Relaxed surfaces of Hf3Ge (P42/n)

Miller indices refer to the conventional cell with roughly a = 10.9 Å, c = 5.4 Å. A slab's termination, or an adsorbate's site, needn't be the most stable one. Unless it was free, the lattice is the bulk crystal's, which may come from another functional.

A (110) slab (8 Ge and 24 Hf atoms), relaxed in RPBE:
32
Lattice="5.4802 0 0 0 15.6507 0 0 0 21.2238" pbc="T T F"
Hf 4.171 3.631 7.81
Ge 0.164 5.949 7.811
Hf 1.309 11.457 7.81
Ge 5.316 13.774 7.811
Hf 2.893 6.472 7.901
Hf 2.587 14.297 7.901
Hf 0.055 0.878 8.133
Hf 5.426 8.703 8.133
Ge 2.803 1.319 8.435
Ge 2.678 9.145 8.435
Hf 1.435 3.763 9.13
Hf 4.045 11.588 9.13
Hf 1.335 7.107 10.37
Hf 4.146 14.932 10.37
Hf 4.205 5.363 10.481
Hf 1.275 13.188 10.481
Hf 4.205 2.463 10.743
Hf 1.275 10.288 10.743
Hf 1.335 0.719 10.854
Hf 4.146 8.544 10.854
Hf 1.435 4.062 12.094
Hf 4.045 11.887 12.094
Ge 2.803 6.506 12.789
Ge 2.678 14.331 12.789
Hf 0.055 6.948 13.091
Hf 5.426 14.773 13.091
Hf 2.893 1.353 13.323
Hf 2.587 9.179 13.323
Ge 0.164 1.877 13.413
Hf 4.171 4.194 13.413
Ge 5.316 9.702 13.413
Hf 1.309 12.019 13.413

A (110) slab with H added as an adsorbate (8 Ge, 1 H and 24 Hf atoms), relaxed in RPBE with the first 16 atoms held:
33
Lattice="5.4802 0 0 0 15.6507 0 0 0 21.2238" pbc="T T F"
Hf 4.171 3.631 6.56
Ge 0.164 5.949 6.561
Hf 1.309 11.457 6.56
Ge 5.316 13.774 6.561
Hf 2.893 6.472 6.651
Hf 2.587 14.297 6.651
Hf 0.055 0.878 6.883
Hf 5.426 8.703 6.883
Ge 2.803 1.319 7.185
Ge 2.678 9.145 7.185
Hf 1.435 3.763 7.88
Hf 4.045 11.588 7.88
Hf 1.335 7.107 9.12
Hf 4.146 14.932 9.12
Hf 4.205 5.363 9.231
Hf 1.275 13.188 9.231
Hf 4.173 2.461 9.511
Hf 1.252 10.277 9.491
Hf 1.348 0.743 9.615
Hf 4.133 8.529 9.615
Hf 1.536 4.026 10.832
Hf 4.042 11.881 10.845
Ge 2.818 6.509 11.477
Ge 2.675 14.344 11.535
Hf 5.423 14.774 11.84
Hf 0.11 6.929 11.977
Hf 2.903 1.37 12.119
Hf 2.579 9.172 12.089
Ge 5.315 9.694 12.141
Ge 0.176 1.882 12.159
Hf 4.275 4.252 12.247
Hf 1.308 12.025 12.161
H 4.983 5.725 13.438

A (110) slab with H added as an adsorbate (8 Ge, 1 H and 24 Hf atoms), relaxed in RPBE with the first 16 atoms held:
33
Lattice="5.4802 0 0 0 15.6507 0 0 0 21.2238" pbc="T T F"
Hf 4.171 3.631 6.56
Ge 0.164 5.949 6.561
Hf 1.309 11.457 6.56
Ge 5.316 13.774 6.561
Hf 2.893 6.472 6.651
Hf 2.587 14.297 6.651
Hf 0.055 0.878 6.883
Hf 5.426 8.703 6.883
Ge 2.803 1.319 7.185
Ge 2.678 9.145 7.185
Hf 1.435 3.763 7.88
Hf 4.045 11.588 7.88
Hf 1.335 7.107 9.12
Hf 4.146 14.932 9.12
Hf 4.205 5.363 9.231
Hf 1.275 13.188 9.231
Hf 4.208 2.453 9.497
Hf 1.279 10.286 9.498
Hf 1.333 0.72 9.6
Hf 4.14 8.545 9.606
Hf 4.048 11.893 10.842
Hf 1.375 4.103 10.908
Ge 2.844 6.529 11.514
Ge 2.674 14.332 11.537
Hf 5.426 14.761 11.841
Hf 0.093 6.96 11.86
Hf 2.863 1.349 12.086
Hf 4.132 4.158 12.146
Hf 2.599 9.193 12.086
Ge 0.132 1.861 12.173
Ge 5.329 9.711 12.153
Hf 1.312 12.028 12.17
H 0.447 5.04 12.563

A (110) slab with OH added as an adsorbate (8 Ge, 1 H, 24 Hf and 1 O atoms), relaxed in RPBE with the first 16 atoms held:
34
Lattice="5.4802 0 0 0 15.6507 0 0 0 21.2238" pbc="T T F"
Hf 4.171 3.631 6.56
Ge 0.164 5.949 6.561
Hf 1.309 11.457 6.56
Ge 5.316 13.774 6.561
Hf 2.893 6.472 6.651
Hf 2.587 14.297 6.651
Hf 0.055 0.878 6.883
Hf 5.426 8.703 6.883
Ge 2.803 1.319 7.185
Ge 2.678 9.145 7.185
Hf 1.435 3.763 7.88
Hf 4.045 11.588 7.88
Hf 1.335 7.107 9.12
Hf 4.146 14.932 9.12
Hf 4.205 5.363 9.231
Hf 1.275 13.188 9.231
Hf 4.251 2.455 9.48
Hf 1.308 10.281 9.511
Hf 1.343 0.689 9.614
Hf 4.123 8.576 9.617
Hf 1.431 4.081 10.842
Hf 3.886 11.8 10.821
Ge 2.809 6.531 11.529
Ge 2.679 14.319 11.467
Hf 0.06 6.937 11.838
Hf 5.39 14.798 12.02
Hf 2.921 1.342 12.057
Ge 0.184 1.896 12.14
Hf 2.561 9.207 12.138
Hf 4.172 4.206 12.157
Ge 5.294 9.696 12.156
Hf 1.181 12.057 12.28
O 0.393 13.497 13.724
H 5.113 13.209 14.256

A (110) slab with OH added as an adsorbate (8 Ge, 1 H, 24 Hf and 1 O atoms), relaxed in RPBE with the first 16 atoms held:
34
Lattice="5.4802 0 0 0 15.6507 0 0 0 21.2238" pbc="T T F"
Hf 4.171 3.631 6.56
Ge 0.164 5.949 6.561
Hf 1.309 11.457 6.56
Ge 5.316 13.774 6.561
Hf 2.893 6.472 6.651
Hf 2.587 14.297 6.651
Hf 0.055 0.878 6.883
Hf 5.426 8.703 6.883
Ge 2.803 1.319 7.185
Ge 2.678 9.145 7.185
Hf 1.435 3.763 7.88
Hf 4.045 11.588 7.88
Hf 1.335 7.107 9.12
Hf 4.146 14.932 9.12
Hf 4.205 5.363 9.231
Hf 1.275 13.188 9.231
Hf 4.293 2.447 9.439
Hf 1.26 10.282 9.494
Hf 1.35 0.724 9.591
Hf 4.14 8.534 9.606
Hf 1.39 4.085 10.845
Hf 4.043 11.893 10.848
Ge 2.814 6.498 11.51
Ge 2.679 14.359 11.533
Hf 5.43 14.806 11.841
Hf 0.071 6.947 11.86
Hf 2.881 1.411 12.061
Ge 0.167 1.896 12.138
Hf 2.578 9.175 12.08
Ge 5.307 9.71 12.169
Hf 1.31 12.03 12.155
Hf 4.165 4.226 12.528
O 4.14 4.4 14.475
H 4.517 4.247 15.349

A (120) slab (16 Ge and 48 Hf atoms), relaxed in RPBE:
64
Lattice="5.4802 0 0 0 24.7459 0 0 0 24.1149" pbc="T T F"
Hf 4.24 17.316 7.734
Ge 2.692 14.976 7.785
Hf 1.305 7.285 7.964
Ge 0.145 11.664 8.158
Hf 2.747 22.336 8.216
Hf 1.227 4.216 8.265
Hf 4.01 5.824 8.328
Ge 5.465 22.788 8.309
Hf 1.353 0.481 8.36
Hf 5.465 14.469 8.438
Hf 4.289 9.122 8.605
Hf 0.176 19.997 8.616
Hf 2.908 12.305 8.663
Ge 2.912 19.599 8.692
Hf 3.679 2.705 9.112
Hf 1.426 17.222 9.248
Hf 1.363 9.902 10.031
Hf 4.048 24.686 10.163
Ge 2.836 7.565 10.323
Ge 5.2 4.415 10.622
Hf 2.912 14.831 10.606
Hf 4.197 17.892 10.701
Hf 1.411 23.147 10.737
Hf 0.066 7.171 10.789
Hf 4.144 21.462 10.753
Hf 1.15 1.896 10.859
Hf 5.335 12.625 10.912
Hf 2.474 4.902 11.023
Ge 0.203 15.39 11.066
Ge 2.563 12.168 11.441
Hf 1.625 19.927 11.443
Hf 4.06 9.864 11.682
Hf 4.06 2.509 12.433
Ge 2.563 0.205 12.673
Hf 1.625 17.192 12.671
Ge 0.203 21.729 13.049
Hf 2.474 7.471 13.092
Hf 5.335 24.494 13.203
Hf 0.066 5.202 13.326
Hf 1.15 10.477 13.256
Hf 1.411 13.972 13.378
Hf 4.144 15.657 13.361
Hf 4.197 19.227 13.414
Ge 5.2 7.958 13.493
Hf 2.912 22.288 13.509
Ge 2.836 4.808 13.792
Hf 4.048 12.433 13.952
Hf 1.363 2.471 14.083
Hf 1.426 19.897 14.867
Hf 3.679 9.668 15.003
Ge 2.912 17.519 15.423
Hf 2.908 0.068 15.452
Hf 4.289 3.251 15.51
Hf 0.176 17.121 15.499
Hf 5.465 22.65 15.677
Hf 4.01 6.549 15.787
Hf 1.353 11.892 15.754
Ge 5.465 14.331 15.806
Hf 1.227 8.157 15.85
Hf 2.747 14.783 15.898
Ge 0.145 0.709 15.957
Hf 1.305 5.088 16.15
Ge 2.692 22.142 16.33
Hf 4.24 19.803 16.381

A (120) slab with H added as an adsorbate (16 Ge, 1 H and 48 Hf atoms), relaxed in RPBE with the first 38 atoms held:
65
Lattice="5.4802 0 0 0 24.7459 0 0 0 24.1149" pbc="T T F"
Ge 2.692 14.976 6.535
Hf 4.24 17.316 6.484
Hf 1.305 7.285 6.714
Ge 0.145 11.664 6.908
Hf 1.227 4.216 7.015
Hf 2.747 22.336 6.966
Hf 1.353 0.481 7.11
Hf 4.01 5.824 7.078
Ge 5.465 22.788 7.059
Hf 5.465 14.469 7.188
Hf 4.289 9.122 7.355
Hf 2.908 12.305 7.413
Ge 2.912 19.599 7.442
Hf 0.176 19.997 7.366
Hf 3.679 2.705 7.862
Hf 1.426 17.222 7.998
Hf 1.363 9.902 8.781
Hf 4.048 24.686 8.913
Ge 2.836 7.565 9.073
Ge 5.2 4.415 9.372
Hf 2.912 14.831 9.356
Hf 0.066 7.171 9.539
Hf 4.197 17.892 9.451
Hf 4.144 21.462 9.503
Hf 1.411 23.147 9.487
Hf 1.15 1.896 9.609
Hf 5.335 12.625 9.662
Hf 2.474 4.902 9.773
Ge 0.203 15.39 9.816
Ge 2.563 12.168 10.191
Hf 1.625 19.927 10.193
Hf 4.06 9.864 10.432
Hf 4.06 2.509 11.183
Ge 2.563 0.205 11.423
Hf 1.625 17.192 11.421
Hf 2.474 7.471 11.842
Ge 0.203 21.729 11.799
Hf 1.15 10.477 12.006
Hf 5.335 24.492 11.953
Hf 0.066 5.205 12.077
Hf 1.417 13.966 12.133
Hf 4.147 15.641 12.111
Ge 5.191 7.965 12.246
Hf 4.2 19.225 12.164
Hf 2.911 22.285 12.257
Ge 2.834 4.812 12.546
Hf 4.064 12.425 12.713
Hf 1.357 2.472 12.831
Hf 1.426 19.888 13.613
Hf 3.668 9.677 13.797
Hf 2.897 0.063 14.202
Ge 2.914 17.506 14.169
Hf 4.293 3.269 14.276
Hf 0.177 17.101 14.251
Hf 5.466 22.645 14.427
Hf 1.43 11.831 14.53
Hf 4.021 6.52 14.55
Hf 1.204 8.277 14.563
Ge 0.011 14.297 14.566
Ge 0.135 0.708 14.703
Hf 2.766 14.772 14.655
Hf 1.299 5.12 14.896
Hf 4.24 19.793 15.126
Ge 2.693 22.137 15.078
H 2.246 9.999 15.334

A (120) slab with H added as an adsorbate (16 Ge, 1 H and 48 Hf atoms), relaxed in RPBE with the first 38 atoms held:
65
Lattice="5.4802 0 0 0 24.7459 0 0 0 24.1149" pbc="T T F"
Ge 2.692 14.976 6.535
Hf 4.24 17.316 6.484
Hf 1.305 7.285 6.714
Ge 0.145 11.664 6.908
Hf 1.227 4.216 7.015
Hf 2.747 22.336 6.966
Hf 1.353 0.481 7.11
Hf 4.01 5.824 7.078
Ge 5.465 22.788 7.059
Hf 5.465 14.469 7.188
Hf 4.289 9.122 7.355
Hf 2.908 12.305 7.413
Ge 2.912 19.599 7.442
Hf 0.176 19.997 7.366
Hf 3.679 2.705 7.862
Hf 1.426 17.222 7.998
Hf 1.363 9.902 8.781
Hf 4.048 24.686 8.913
Ge 2.836 7.565 9.073
Ge 5.2 4.415 9.372
Hf 2.912 14.831 9.356
Hf 0.066 7.171 9.539
Hf 4.197 17.892 9.451
Hf 4.144 21.462 9.503
Hf 1.411 23.147 9.487
Hf 1.15 1.896 9.609
Hf 5.335 12.625 9.662
Hf 2.474 4.902 9.773
Ge 0.203 15.39 9.816
Ge 2.563 12.168 10.191
Hf 1.625 19.927 10.193
Hf 4.06 9.864 10.432
Hf 4.06 2.509 11.183
Ge 2.563 0.205 11.423
Hf 1.625 17.192 11.421
Hf 2.474 7.471 11.842
Ge 0.203 21.729 11.799
Hf 1.15 10.477 12.006
Hf 5.337 24.491 11.952
Hf 0.067 5.2 12.077
Hf 1.407 13.97 12.122
Hf 4.166 15.7 12.115
Ge 5.201 7.956 12.242
Hf 4.242 19.2 12.154
Hf 2.913 22.289 12.25
Ge 2.837 4.806 12.542
Hf 4.044 12.445 12.7
Hf 1.365 2.468 12.833
Hf 1.454 19.864 13.559
Hf 3.681 9.668 13.746
Ge 2.909 17.514 14.068
Hf 2.894 0.049 14.204
Hf 4.292 3.248 14.261
Hf 5.459 22.635 14.429
Hf 4.012 6.549 14.534
Hf 1.371 11.899 14.5
Hf 0.189 17.117 14.471
Hf 1.231 8.156 14.6
Ge 5.462 14.333 14.551
Hf 2.745 14.773 14.635
Ge 0.137 0.695 14.698
Hf 1.306 5.085 14.9
Hf 4.248 19.743 15.136
Ge 2.681 22.112 15.062
H 5.152 18.211 16.073

A (120) slab with OH added as an adsorbate (16 Ge, 1 H, 48 Hf and 1 O atoms), relaxed in RPBE with the first 38 atoms held:
66
Lattice="5.4802 0 0 0 24.7459 0 0 0 24.1149" pbc="T T F"
Ge 2.692 14.976 6.535
Hf 4.24 17.316 6.484
Hf 1.305 7.285 6.714
Ge 0.145 11.664 6.908
Hf 1.227 4.216 7.015
Hf 2.747 22.336 6.966
Hf 1.353 0.481 7.11
Hf 4.01 5.824 7.078
Ge 5.465 22.788 7.059
Hf 5.465 14.469 7.188
Hf 4.289 9.122 7.355
Hf 2.908 12.305 7.413
Ge 2.912 19.599 7.442
Hf 0.176 19.997 7.366
Hf 3.679 2.705 7.862
Hf 1.426 17.222 7.998
Hf 1.363 9.902 8.781
Hf 4.048 24.686 8.913
Ge 2.836 7.565 9.073
Ge 5.2 4.415 9.372
Hf 2.912 14.831 9.356
Hf 0.066 7.171 9.539
Hf 4.197 17.892 9.451
Hf 4.144 21.462 9.503
Hf 1.411 23.147 9.487
Hf 1.15 1.896 9.609
Hf 5.335 12.625 9.662
Hf 2.474 4.902 9.773
Ge 0.203 15.39 9.816
Ge 2.563 12.168 10.191
Hf 1.625 19.927 10.193
Hf 4.06 9.864 10.432
Hf 4.06 2.509 11.183
Ge 2.563 0.205 11.423
Hf 1.625 17.192 11.421
Hf 2.474 7.471 11.842
Ge 0.203 21.729 11.799
Hf 1.15 10.477 12.006
Hf 5.335 24.491 11.953
Hf 0.065 5.198 12.078
Hf 1.407 13.974 12.131
Hf 4.144 15.642 12.112
Ge 5.197 7.957 12.234
Hf 4.197 19.227 12.165
Hf 2.911 22.286 12.258
Ge 2.832 4.81 12.547
Hf 4.051 12.447 12.708
Hf 1.358 2.468 12.827
Hf 1.425 19.892 13.615
Hf 3.711 9.661 13.755
Hf 2.902 0.064 14.201
Hf 0.172 17.11 14.248
Ge 2.91 17.51 14.172
Hf 4.3 3.265 14.272
Hf 5.465 22.647 14.428
Hf 4.025 6.514 14.542
Hf 1.389 11.853 14.538
Hf 1.163 8.286 14.587
Ge 5.479 14.313 14.575
Ge 0.142 0.708 14.705
Hf 2.755 14.772 14.654
Hf 1.298 5.126 14.898
Hf 4.239 19.796 15.126
Ge 2.692 22.139 15.08
O 2.13 10.028 15.627
H 2.566 9.995 16.497

A (110) slab with S added as an adsorbate (8 Ge, 24 Hf and 1 S atoms), relaxed in RPBE with the first 16 atoms held:
33
Lattice="5.4802 0 0 0 15.6507 0 0 0 21.2238" pbc="T T F"
Hf 4.171 3.631 6.56
Ge 0.164 5.949 6.561
Hf 1.309 11.457 6.56
Ge 5.316 13.774 6.561
Hf 2.893 6.472 6.651
Hf 2.587 14.297 6.651
Hf 0.055 0.878 6.883
Hf 5.426 8.703 6.883
Ge 2.803 1.319 7.185
Ge 2.678 9.145 7.185
Hf 1.435 3.763 7.88
Hf 4.045 11.588 7.88
Hf 1.335 7.107 9.12
Hf 4.146 14.932 9.12
Hf 4.205 5.363 9.231
Hf 1.275 13.188 9.231
Hf 4.228 2.465 9.488
Hf 1.288 10.282 9.502
Hf 1.341 0.726 9.595
Hf 4.146 8.55 9.592
Hf 1.435 4.08 10.835
Hf 4.07 11.904 10.908
Ge 2.612 14.406 11.428
Ge 2.815 6.519 11.516
Hf 0.065 6.94 11.828
Hf 5.389 14.833 11.953
Hf 2.882 1.387 12.079
Ge 0.156 1.925 12.149
Hf 2.648 9.174 12.098
Ge 5.386 9.677 12.106
Hf 4.164 4.226 12.177
Hf 1.382 12.037 12.268
S 4.822 12.886 13.427

A (120) slab with S added as an adsorbate (16 Ge, 48 Hf and 1 S atoms), relaxed in RPBE with the first 38 atoms held:
65
Lattice="5.4802 0 0 0 24.7459 0 0 0 24.1149" pbc="T T F"
Ge 2.692 14.976 6.535
Hf 4.24 17.316 6.484
Hf 1.305 7.285 6.714
Ge 0.145 11.664 6.908
Hf 1.227 4.216 7.015
Hf 2.747 22.336 6.966
Hf 1.353 0.481 7.11
Hf 4.01 5.824 7.078
Ge 5.465 22.788 7.059
Hf 5.465 14.469 7.188
Hf 4.289 9.122 7.355
Hf 2.908 12.305 7.413
Ge 2.912 19.599 7.442
Hf 0.176 19.997 7.366
Hf 3.679 2.705 7.862
Hf 1.426 17.222 7.998
Hf 1.363 9.902 8.781
Hf 4.048 24.686 8.913
Ge 2.836 7.565 9.073
Ge 5.2 4.415 9.372
Hf 2.912 14.831 9.356
Hf 0.066 7.171 9.539
Hf 4.197 17.892 9.451
Hf 4.144 21.462 9.503
Hf 1.411 23.147 9.487
Hf 1.15 1.896 9.609
Hf 5.335 12.625 9.662
Hf 2.474 4.902 9.773
Ge 0.203 15.39 9.816
Ge 2.563 12.168 10.191
Hf 1.625 19.927 10.193
Hf 4.06 9.864 10.432
Hf 4.06 2.509 11.183
Ge 2.563 0.205 11.423
Hf 1.625 17.192 11.421
Hf 2.474 7.471 11.842
Ge 0.203 21.729 11.799
Hf 1.15 10.477 12.006
Hf 5.336 24.496 11.95
Hf 0.07 5.198 12.089
Hf 1.405 13.969 12.127
Hf 4.14 15.646 12.114
Ge 5.194 7.958 12.244
Hf 4.196 19.227 12.164
Hf 2.909 22.285 12.252
Ge 2.846 4.798 12.588
Hf 4.048 12.434 12.693
Hf 1.367 2.457 12.847
Hf 1.425 19.887 13.61
Hf 3.696 9.696 13.771
Hf 2.887 0.046 14.204
Hf 0.173 17.116 14.245
Ge 2.91 17.511 14.169
Hf 4.272 3.184 14.304
Hf 5.462 22.629 14.429
Hf 1.326 11.879 14.508
Hf 4.005 6.595 14.552
Hf 1.228 8.229 14.559
Ge 5.457 14.329 14.557
Ge 0.138 0.67 14.699
Hf 2.737 14.78 14.653
Hf 1.249 5.068 14.901
Hf 4.242 19.783 15.134
Ge 2.691 22.122 15.078
S 4.595 4.78 16.306

A (120) slab with S added as an adsorbate (16 Ge, 48 Hf and 1 S atoms), relaxed in RPBE with the first 38 atoms held:
65
Lattice="5.4802 0 0 0 24.7459 0 0 0 24.1149" pbc="T T F"
Ge 2.692 14.976 6.535
Hf 4.24 17.316 6.484
Hf 1.305 7.285 6.714
Ge 0.145 11.664 6.908
Hf 1.227 4.216 7.015
Hf 2.747 22.336 6.966
Hf 1.353 0.481 7.11
Hf 4.01 5.824 7.078
Ge 5.465 22.788 7.059
Hf 5.465 14.469 7.188
Hf 4.289 9.122 7.355
Hf 2.908 12.305 7.413
Ge 2.912 19.599 7.442
Hf 0.176 19.997 7.366
Hf 3.679 2.705 7.862
Hf 1.426 17.222 7.998
Hf 1.363 9.902 8.781
Hf 4.048 24.686 8.913
Ge 2.836 7.565 9.073
Ge 5.2 4.415 9.372
Hf 2.912 14.831 9.356
Hf 0.066 7.171 9.539
Hf 4.197 17.892 9.451
Hf 4.144 21.462 9.503
Hf 1.411 23.147 9.487
Hf 1.15 1.896 9.609
Hf 5.335 12.625 9.662
Hf 2.474 4.902 9.773
Ge 0.203 15.39 9.816
Ge 2.563 12.168 10.191
Hf 1.625 19.927 10.193
Hf 4.06 9.864 10.432
Hf 4.06 2.509 11.183
Ge 2.563 0.205 11.423
Hf 1.625 17.192 11.421
Hf 2.474 7.471 11.842
Ge 0.203 21.729 11.799
Hf 1.15 10.477 12.006
Hf 5.336 24.493 11.951
Hf 0.063 5.206 12.08
Hf 1.4 13.961 12.132
Hf 4.142 15.618 12.124
Hf 4.188 19.231 12.167
Ge 5.191 7.97 12.257
Hf 2.91 22.286 12.258
Ge 2.832 4.806 12.537
Hf 4.06 12.453 12.637
Hf 1.358 2.471 12.831
Hf 1.429 19.896 13.617
Hf 3.68 9.695 13.836
Hf 2.903 0.071 14.202
Hf 0.177 17.139 14.234
Ge 2.911 17.489 14.186
Hf 4.279 3.245 14.257
Hf 5.465 22.65 14.427
Hf 3.998 6.525 14.537
Ge 0.079 14.418 14.55
Hf 1.216 8.105 14.6
Hf 1.188 11.839 14.575
Ge 0.141 0.708 14.706
Hf 2.81 14.703 14.688
Hf 1.299 5.049 14.906
Hf 4.231 19.804 15.123
Ge 2.692 22.147 15.08
S 3.635 11.905 15.287
